Relaxed structures from a DFT study of B on Ge's site at the I3 (T2) stacking fault on (0001) in Ge (P63/mmc)

They can include metastable forms, forms that only their symmetry keeps from distorting, and reference structures, such as a clean host or a free molecule. Many lattices were held, and may come from another functional. Learned potentials proposed many of the starting structures, and made any amorphous part.

A periodic cell with the fault and a point defect at one site (1 B and 191 Ge atoms, charge -1), relaxed in r2SCAN:
192
Lattice="11.9986 -6.9274 0 0 13.8548 0 0 0 26.3789" pbc="T T T"
Ge 5.993 -3.456 0.034
Ge 9.999 -3.462 0.038
Ge 7.99 0.004 0.034
Ge 6.001 3.465 0.038
Ge 10.008 3.472 0.034
Ge 0.004 6.919 0.033
Ge 3.999 6.918 0.034
Ge 8.01 6.932 0.034
Ge 2.001 10.391 0.038
Ge 0.039 0.024 0.1
Ge 3.962 0.024 0.1
Ge 2.001 3.421 0.1
Ge 10.001 -3.462 2.51
Ge 5.967 -3.432 2.506
Ge 7.956 0.014 2.506
Ge 6.001 3.465 2.51
Ge 10.034 3.496 2.505
Ge 0.012 6.885 2.505
Ge 3.99 6.884 2.506
Ge 8.044 6.942 2.505
Ge 2.001 10.393 2.51
Ge 0.249 0.144 2.595
Ge 3.751 0.145 2.595
Ge 2.001 3.178 2.594
Ge 10.084 -5.78 3.313
Ge 7.993 -2.306 3.322
Ge 3.964 -2.231 3.313
Ge 5.913 1.148 3.313
B 1.998 1.155 3.315
Ge 9.999 1.155 3.316
Ge 0.05 4.549 3.313
Ge 3.951 4.548 3.313
Ge 8.006 4.622 3.322
Ge 2 8.076 3.322
Ge 6 8.082 3.316
Ge 0.036 11.624 3.313
Ge 1.999 1.155 5.491
Ge 10.009 -5.776 5.785
Ge 3.997 -2.298 5.785
Ge 8 -2.31 5.794
Ge 5.988 1.151 5.785
Ge 9.998 1.154 5.79
Ge 0.008 4.611 5.784
Ge 3.992 4.611 5.784
Ge 7.998 4.618 5.793
Ge 2 8.083 5.793
Ge 5.999 8.082 5.791
Ge 0.002 11.556 5.785
Ge 5.995 -3.46 6.615
Ge 10.004 -3.465 6.616
Ge 0.053 0.031 6.56
Ge 3.947 0.031 6.56
Ge 7.994 0.003 6.615
Ge 2.001 3.403 6.56
Ge 5.996 3.462 6.616
Ge 10.005 3.467 6.615
Ge 0.001 6.922 6.615
Ge 4 6.922 6.615
Ge 8.006 6.931 6.615
Ge 2.001 10.397 6.616
Ge 0.02 0.011 9.048
Ge 3.979 0.011 9.048
Ge 1.999 3.44 9.048
Ge 5.996 -3.462 9.089
Ge 9.997 -3.463 9.089
Ge 7.995 0.002 9.09
Ge 6 3.464 9.089
Ge 10.002 3.465 9.09
Ge 0 6.923 9.089
Ge 3.999 6.923 9.09
Ge 8.002 6.929 9.09
Ge 1.999 10.389 9.089
Ge 10.011 -5.777 9.905
Ge 3.995 -2.296 9.904
Ge 7.997 -2.309 9.919
Ge 5.985 1.15 9.904
Ge 1.998 1.154 9.924
Ge 9.998 1.154 9.918
Ge 0.009 4.608 9.904
Ge 3.988 4.608 9.904
Ge 7.999 4.618 9.919
Ge 1.999 8.08 9.919
Ge 5.998 8.082 9.918
Ge 0.002 11.558 9.905
Ge 10.004 -5.776 12.363
Ge 4 -2.303 12.363
Ge 7.999 -2.309 12.372
Ge 2 1.155 12.376
Ge 5.994 1.152 12.363
Ge 9.999 1.155 12.372
Ge 0.005 4.616 12.363
Ge 3.994 4.615 12.363
Ge 7.999 4.618 12.372
Ge 2 8.082 12.372
Ge 5.999 8.082 12.372
Ge 0 11.552 12.363
Ge 8.002 -4.621 13.198
Ge 1.999 -1.155 13.203
Ge 5.998 -1.155 13.204
Ge 10.002 -1.157 13.198
Ge -0.001 2.309 13.203
Ge 3.999 2.309 13.203
Ge 7.994 2.307 13.198
Ge 1.999 5.772 13.204
Ge 5.995 5.771 13.198
Ge 9.998 5.773 13.204
Ge -0.001 9.241 13.198
Ge 3.999 9.241 13.198
Ge 7.999 -4.619 15.68
Ge 11.997 -4.618 15.682
Ge 5.999 -1.155 15.684
Ge 9.999 -1.155 15.68
Ge 3.999 2.31 15.682
Ge 7.997 2.309 15.68
Ge 1.999 5.773 15.684
Ge 5.998 5.772 15.68
Ge 9.998 5.773 15.684
Ge -0.001 9.237 15.68
Ge 3.999 9.237 15.68
Ge 1.999 12.699 15.682
Ge 9.998 -5.772 16.514
Ge 3.999 -2.309 16.514
Ge 8 -2.309 16.516
Ge 2 1.155 16.512
Ge 6 1.156 16.514
Ge 9.999 1.155 16.514
Ge -0.001 4.619 16.514
Ge 4 4.619 16.514
Ge 7.998 4.618 16.516
Ge 2 8.084 16.515
Ge 5.999 8.082 16.514
Ge 0 11.545 16.514
Ge 9.997 -5.772 18.968
Ge 7.999 -2.309 18.974
Ge 11.996 -2.309 18.968
Ge 1.999 1.155 18.966
Ge 5.999 1.156 18.968
Ge 9.998 1.155 18.971
Ge 4 4.619 18.968
Ge 7.997 4.618 18.974
Ge 1.999 8.083 18.973
Ge 5.998 8.082 18.972
Ge 0 11.544 18.968
Ge 3.998 11.544 18.968
Ge 5.998 -3.463 19.805
Ge 10 -3.464 19.807
Ge 4.001 -0.001 19.794
Ge 7.998 0.002 19.805
Ge 1.999 3.466 19.794
Ge 5.998 3.463 19.807
Ge 10 3.465 19.805
Ge -0.001 6.926 19.804
Ge 4 6.926 19.805
Ge 8 6.929 19.805
Ge 11.997 6.927 19.794
Ge 2 10.393 19.807
Ge 5.996 -3.46 22.283
Ge 10.005 -3.465 22.286
Ge 0.001 0.001 22.267
Ge 4.001 0.001 22.267
Ge 7.995 0.004 22.283
Ge 2.001 3.466 22.267
Ge 5.996 3.462 22.287
Ge 10.004 3.468 22.283
Ge 0.001 6.924 22.283
Ge 4.001 6.923 22.283
Ge 8.005 6.931 22.284
Ge 2.001 10.398 22.286
Ge 10.008 -5.775 23.125
Ge 3.998 -2.299 23.125
Ge 8 -2.309 23.111
Ge 2 1.156 23.087
Ge 5.99 1.152 23.125
Ge 9.999 1.155 23.115
Ge 0.008 4.613 23.125
Ge 3.992 4.613 23.125
Ge 7.998 4.618 23.112
Ge 2 8.084 23.111
Ge 5.999 8.083 23.115
Ge 0.002 11.556 23.125
Ge 1.999 1.155 25.546
Ge 10.025 -5.779 25.605
Ge 3.993 -2.282 25.605
Ge 7.998 -2.308 25.584
Ge 5.973 1.148 25.605
Ge 9.999 1.155 25.589
Ge 0.019 4.6 25.605
Ge 3.981 4.6 25.605
Ge 8 4.619 25.584
Ge 2 8.082 25.584
Ge 6 8.083 25.589
Ge 0.007 11.572 25.605

A periodic cell with the fault and a point defect at one site (1 B and 191 Ge atoms, charge -1), relaxed in r2SCAN:
192
Lattice="11.9986 -6.9274 0 0 13.8548 0 0 0 26.3789" pbc="T T T"
Ge 6.006 -3.466 0.019
Ge 10.035 -3.54 0.011
B 0.002 0.002 0.013
Ge 3.914 0.008 0.011
Ge 8 0.001 0.014
Ge 1.964 3.388 0.011
Ge 5.993 3.461 0.02
Ge 10.048 3.535 0.011
Ge 0.001 6.935 0.02
Ge 4 6.929 0.014
Ge 8.085 6.936 0.011
Ge 1.95 10.462 0.011
Ge 0.001 0.001 2.189
Ge 5.999 -3.462 2.49
Ge 10.002 -3.474 2.482
Ge 3.99 0.004 2.482
Ge 8 0.001 2.488
Ge 1.998 3.454 2.482
Ge 6.001 3.465 2.49
Ge 10.007 3.472 2.482
Ge 0.001 6.927 2.49
Ge 4 6.929 2.488
Ge 8.011 6.931 2.482
Ge 1.992 10.4 2.482
Ge 10.051 -5.803 3.257
Ge 3.995 -2.306 3.312
Ge 8.004 -2.312 3.312
Ge 1.947 1.125 3.257
Ge 5.994 1.152 3.312
Ge 9.999 1.161 3.312
Ge 0 4.614 3.313
Ge 3.995 4.616 3.312
Ge 8.003 4.621 3.313
Ge 1.999 8.089 3.312
Ge 6.005 8.08 3.312
Ge -0.001 11.607 3.257
Ge 10.019 -5.784 5.744
Ge 1.979 1.143 5.743
Ge 0 11.569 5.743
Ge 4.001 -2.31 5.783
Ge 8.002 -2.311 5.784
Ge 5.996 1.153 5.784
Ge 9.998 1.159 5.784
Ge 0 4.62 5.783
Ge 3.996 4.617 5.784
Ge 7.997 4.618 5.783
Ge 1.999 8.086 5.784
Ge 6.002 8.08 5.784
Ge 6.001 -3.463 6.617
Ge 10.003 -3.476 6.603
Ge 0.001 0.001 6.624
Ge 3.987 0.005 6.603
Ge 8 0.001 6.617
Ge 1.997 3.451 6.603
Ge 5.999 3.464 6.617
Ge 10.009 3.474 6.603
Ge 0.001 6.93 6.617
Ge 4 6.928 6.617
Ge 8.013 6.932 6.603
Ge 1.99 10.402 6.603
Ge 5.999 -3.463 9.092
Ge 9.999 -3.469 9.083
Ge 0 0 9.096
Ge 3.995 0.003 9.083
Ge 7.999 0 9.093
Ge 1.999 3.459 9.083
Ge 5.999 3.464 9.093
Ge 10.003 3.467 9.083
Ge 0 6.927 9.093
Ge 3.999 6.928 9.093
Ge 8.004 6.93 9.083
Ge 1.995 10.394 9.083
Ge 9.998 -5.773 9.925
Ge 3.996 -2.308 9.917
Ge 8 -2.311 9.92
Ge 1.998 1.154 9.925
Ge 5.996 1.153 9.921
Ge 9.998 1.157 9.921
Ge -0.001 4.615 9.917
Ge 3.996 4.617 9.92
Ge 8.001 4.62 9.917
Ge 1.999 8.085 9.921
Ge 6.001 8.08 9.92
Ge -0.001 11.546 9.925
Ge 9.999 -5.772 12.38
Ge 4 -2.308 12.374
Ge 8.001 -2.308 12.377
Ge 2.001 1.155 12.38
Ge 5.999 1.154 12.377
Ge 9.998 1.156 12.377
Ge 0 4.619 12.374
Ge 3.998 4.619 12.377
Ge 8 4.619 12.374
Ge 2.001 8.084 12.377
Ge 6 8.081 12.377
Ge 0 11.546 12.38
Ge 7.997 -4.617 13.209
Ge 2 -1.155 13.209
Ge 5.999 -1.156 13.21
Ge 9.999 -1.154 13.21
Ge 0 2.31 13.209
Ge 4 2.31 13.209
Ge 7.997 2.31 13.211
Ge 1.998 5.774 13.21
Ge 5.999 5.772 13.21
Ge 9.997 5.772 13.209
Ge -0.001 9.235 13.209
Ge 4 9.237 13.21
Ge 7.997 -4.617 15.688
Ge 2 -1.155 15.688
Ge 5.999 -1.156 15.693
Ge 9.999 -1.153 15.693
Ge -0.001 2.311 15.688
Ge 4.001 2.311 15.688
Ge 7.997 2.31 15.693
Ge 1.998 5.774 15.693
Ge 5.999 5.772 15.693
Ge 9.997 5.773 15.688
Ge -0.001 9.235 15.688
Ge 4 9.237 15.693
Ge 9.997 -5.771 16.515
Ge 3.999 -2.308 16.528
Ge 8.001 -2.309 16.525
Ge 2.002 1.157 16.515
Ge 5.998 1.154 16.525
Ge 9.999 1.158 16.525
Ge 0 4.618 16.528
Ge 3.998 4.618 16.525
Ge 8 4.62 16.528
Ge 2 8.085 16.525
Ge 6.001 8.081 16.525
Ge 0 11.544 16.515
Ge 9.997 -5.772 18.967
Ge 3.994 -2.306 18.986
Ge 8.002 -2.312 18.982
Ge 11.997 -2.314 18.986
Ge 1.999 1.155 18.966
Ge 5.993 1.152 18.983
Ge 9.998 1.16 18.983
Ge 3.994 4.616 18.982
Ge 8.003 4.621 18.986
Ge 11.997 4.618 18.966
Ge 1.998 8.088 18.983
Ge 6.003 8.08 18.982
Ge 5.998 -3.462 19.806
Ge 10 -3.473 19.821
Ge 0 0.001 19.781
Ge 3.99 0.004 19.821
Ge 7.999 0.001 19.809
Ge 1.998 3.455 19.82
Ge 6 3.465 19.806
Ge 10.006 3.471 19.821
Ge 0 6.927 19.806
Ge 3.999 6.928 19.809
Ge 8.008 6.931 19.821
Ge 1.992 10.398 19.821
Ge 0.001 0.002 22.243
Ge 6 -3.463 22.281
Ge 10.006 -3.489 22.302
Ge 3.974 0.009 22.303
Ge 8 0.001 22.286
Ge 1.994 3.439 22.302
Ge 5.999 3.464 22.281
Ge 10.018 3.484 22.302
Ge 0.001 6.93 22.281
Ge 4 6.929 22.286
Ge 8.026 6.936 22.303
Ge 1.981 10.411 22.303
Ge 4 -2.309 23.114
Ge 8.006 -2.315 23.109
Ge 5.989 1.152 23.11
Ge 10 1.165 23.109
Ge 0 4.62 23.114
Ge 3.992 4.612 23.109
Ge 7.998 4.618 23.114
Ge 1.997 8.093 23.11
Ge 6.008 8.08 23.109
Ge 10.037 -5.794 23.176
Ge 1.961 1.133 23.176
Ge -0.001 11.591 23.176
Ge 3.998 -2.309 25.586
Ge 8.032 -2.34 25.581
Ge 5.955 1.141 25.581
Ge 10.009 1.2 25.581
Ge -0.001 4.618 25.586
Ge 3.966 4.588 25.581
Ge 7.998 4.619 25.586
Ge 1.989 8.127 25.581
Ge 6.043 8.069 25.581
Ge 10.247 -5.916 25.671
Ge 1.751 1.012 25.671
Ge 11.997 4.907 25.671
